Relaxed point defects in Sc4AlN3 (P63/mmc)

Each is one defect in a periodic cell, named by the atoms that it adds and removes. Nearby atoms may have rearranged, and its site needn't be the most stable one. Unless it was free, the lattice is the bulk crystal's, which may come from another functional.

One N vacancy (Al14N41Sc56), relaxed in r2SCAN:
111
Lattice="-7.985 -2.7661 0 6.388 -5.5322 0 0 0 24.8947" pbc="T T T"
N -3.188 -5.544 0
N -0.007 -5.544 0
N 3.208 -5.533 0
N -4.805 -2.766 0
N -1.59 -2.755 0
N 1.591 -2.754 0
Sc 1.582 -6.456 1.265
Sc -1.597 -6.377 1.314
Sc -6.321 -3.727 1.314
Sc -3.194 -3.688 1.267
Sc 0.006 -3.674 1.265
Sc 3.203 -3.701 1.265
Sc -1.664 -0.96 1.314
N -0.006 -7.38 2.636
N -4.799 -4.604 2.638
N -1.598 -4.62 2.638
N 4.797 -4.614 2.636
N -3.185 -1.84 2.638
N 0 -1.837 2.636
N 1.597 -4.61 2.651
Sc -3.205 -5.53 3.813
Sc 0.009 -5.532 3.811
Sc 3.189 -5.524 3.811
Sc -4.784 -2.758 3.813
Sc -1.594 -2.777 3.813
Sc 1.592 -2.774 3.811
Sc 0 0 3.786
Al 1.6 -6.455 6.227
Al -1.601 -6.445 6.222
Al -6.378 -3.689 6.222
Al -3.194 -3.688 6.227
Al -0.002 -3.69 6.227
Al 3.193 -3.685 6.227
Al -1.603 -0.93 6.222
Sc -3.194 -5.532 8.651
Sc 0 -5.532 8.651
Sc 3.194 -5.532 8.651
Sc -4.791 -2.766 8.651
Sc -1.597 -2.766 8.651
Sc 1.597 -2.766 8.651
Sc 0 0 8.65
N 0 -7.376 9.801
N -4.791 -4.61 9.802
N -1.597 -4.61 9.802
N 1.597 -4.61 9.801
N 4.791 -4.61 9.801
N -3.194 -1.844 9.802
N 0 -1.844 9.801
Sc -1.597 -6.454 11.183
Sc 1.597 -6.454 11.183
Sc -6.388 -3.688 11.183
Sc -3.194 -3.688 11.183
Sc 0 -3.688 11.183
Sc 3.194 -3.688 11.183
Sc -1.597 -0.922 11.183
N -3.194 -5.532 12.447
N 0 -5.532 12.447
N 3.194 -5.532 12.447
N -4.791 -2.766 12.447
N -1.597 -2.766 12.447
N 1.597 -2.766 12.447
N 0 0 12.447
Sc 0 -7.376 13.712
Sc -4.791 -4.61 13.712
Sc -1.597 -4.61 13.712
Sc 1.597 -4.61 13.711
Sc 4.791 -4.61 13.712
Sc -3.194 -1.844 13.712
Sc 0 -1.844 13.712
N -1.597 -6.454 15.093
N 1.597 -6.454 15.093
N -6.388 -3.688 15.093
N -3.194 -3.688 15.093
N 0 -3.688 15.093
N 3.194 -3.688 15.093
N -1.597 -0.922 15.093
Sc -3.194 -5.532 16.244
Sc 0 -5.532 16.244
Sc 3.194 -5.532 16.244
Sc -4.791 -2.766 16.244
Sc -1.597 -2.766 16.244
Sc 1.597 -2.766 16.244
Sc 0 0 16.245
Al 0.006 -7.368 18.672
Al -4.79 -4.613 18.668
Al -1.595 -4.608 18.668
Al 1.597 -4.61 18.668
Al 4.781 -4.609 18.672
Al 0.004 -1.854 18.672
Al -3.197 -1.843 18.668
Sc -3.189 -5.524 21.084
Sc -0.003 -5.522 21.081
Sc 3.187 -5.54 21.081
Sc -4.786 -2.774 21.084
Sc -1.606 -2.766 21.084
Sc 1.608 -2.768 21.081
Sc 0 0 21.109
N -3.194 -3.688 22.244
N -1.597 -6.462 22.258
N 1.588 -6.458 22.257
N -6.394 -3.684 22.258
N 0.001 -3.679 22.257
N 3.202 -3.694 22.257
N -1.591 -0.919 22.258
Sc 0.067 -7.338 23.58
Sc -4.8 -4.598 23.63
Sc -1.603 -4.624 23.63
Sc 1.597 -4.61 23.627
Sc 4.724 -4.571 23.58
Sc 0 -1.921 23.58
Sc -3.179 -1.842 23.63
